Relaxed crystal structures

TlGaI4 (P21/c), relaxed in r2SCAN+rVV10:
{"group": "P2_1/c", "cell": {"a": 7.943, "b": 7.779, "c": 15.937, "beta": 96.55}, "sites": [["Tl", "4e", 0.2416, 0.009, 0.1402], ["Ga", "4e", 0.2575, 0.14, 0.8608], ["I", "4e", 0.0786, 0.2311, 0.4696], ["I", "4e", 0.073, 0.1023, 0.7189], ["I", "4e", 0.3621, 0.657, 0.4131], ["I", "4e", 0.4953, 0.1462, 0.3389]]}

BaSrI4 (P2/m), relaxed in r2SCAN+rVV10:
{"group": "P2/m", "cell": {"a": 8.553, "b": 4.903, "c": 6.898, "beta": 90.33}, "sites": [["Sr", "1a", 0, 0, 0], ["Ba", "1e", 0.5, 0.5, 0], ["I", "2m", 0.3201, 0, 0.2666], ["I", "2n", 0.8462, 0.5, 0.2563]]}

SrBeI4 (P21/c), relaxed in r2SCAN+rVV10:
{"group": "P2_1/c", "cell": {"a": 7.477, "b": 7.658, "c": 15.452, "beta": 96.63}, "sites": [["Sr", "4e", 0.24, 0.0131, 0.1401], ["Be", "4e", 0.258, 0.1357, 0.8606], ["I", "4e", 0.0774, 0.2448, 0.4675], ["I", "4e", 0.0648, 0.1125, 0.7235], ["I", "4e", 0.3649, 0.6486, 0.4103], ["I", "4e", 0.4948, 0.1598, 0.3373]]}

BaSrI4 (P212121), relaxed in r2SCAN+rVV10:
{"group": "P2_12_12_1", "cell": {"a": 15.329, "b": 8.497, "c": 8.018}, "sites": [["Sr", "4a", 0.1052, 0.4543, 0.2775], ["Ba", "4a", 0.8876, 0.5584, 0.7256], ["I", "4a", 0.1915, 0.11, 0.1864], ["I", "4a", 0.7969, 0.9111, 0.8421], ["I", "4a", 0.9611, 0.2746, 0.0108], ["I", "4a", 0.0371, 0.7338, 0.9988]]}

SrCaI4 (P2/c), relaxed in r2SCAN+rVV10:
{"group": "P2/c", "cell": {"a": 7.255, "b": 8.948, "c": 7.997, "beta": 91.46}, "sites": [["Ca", "2e", 0, 0.1365, 0.25], ["Sr", "2f", 0.5, 0.6489, 0.25], ["I", "4g", 0.2439, 0.3867, 0.4126], ["I", "4g", 0.2421, 0.1053, 0.9346]]}

SrBeI4 (I41/amd), relaxed in r2SCAN+rVV10:
{"group": "I4_1/amd", "origin": 2, "cell": {"a": 10.354, "c": 8.718}, "sites": [["Sr", "4a", 0, 0.75, 0.125], ["Be", "4b", 0, 0.25, 0.375], ["I", "16h", 0, 0.0682, 0.2028]]}

MgBeI4 (I222), relaxed in r2SCAN+rVV10:
{"group": "I222", "cell": {"a": 11.207, "b": 6.189, "c": 6.555}, "sites": [["Be", "2a", 0, 0, 0], ["Mg", "2c", 0, 0, 0.5], ["I", "8k", 0.1244, 0.2291, 0.216]]}

CaBeI4 (P21/c), relaxed in r2SCAN+rVV10:
{"group": "P2_1/c", "cell": {"a": 8.066, "b": 7.448, "c": 14.766, "beta": 92.58}, "sites": [["Ca", "4e", 0.1545, 1.0012, 0.3714], ["Be", "4e", 0.7034, 0.3126, 0.904], ["I", "4e", 0.6844, 0.1672, 0.047], ["I", "4e", 0.7966, 0.6271, 0.9255], ["I", "4e", 0.9313, 0.1584, 0.8244], ["I", "4e", 0.4584, 0.2939, 0.8086]]}

BaMgI4 (I41/a), relaxed in r2SCAN+rVV10:
{"group": "I4_1/a", "origin": 2, "cell": {"a": 7.71, "c": 16.906}, "sites": [["Mg", "4a", 0, 0.25, 0.125], ["Ba", "4b", 0, 0.25, 0.625], ["I", "16f", 0.1613, -0.0084, 0.2091]]}

SrCaI4 (P212121), relaxed in r2SCAN+rVV10:
{"group": "P2_12_12_1", "cell": {"a": 14.907, "b": 8.085, "c": 7.785}, "sites": [["Ca", "4a", 0.1082, 0.4486, 0.2823], ["Sr", "4a", 0.889, 0.5553, 0.72], ["I", "4a", 0.198, 0.1128, 0.1774], ["I", "4a", 0.792, 0.9003, 0.8419], ["I", "4a", 0.9618, 0.2697, 0.0133], ["I", "4a", 0.0332, 0.7317, 0.9969]]}
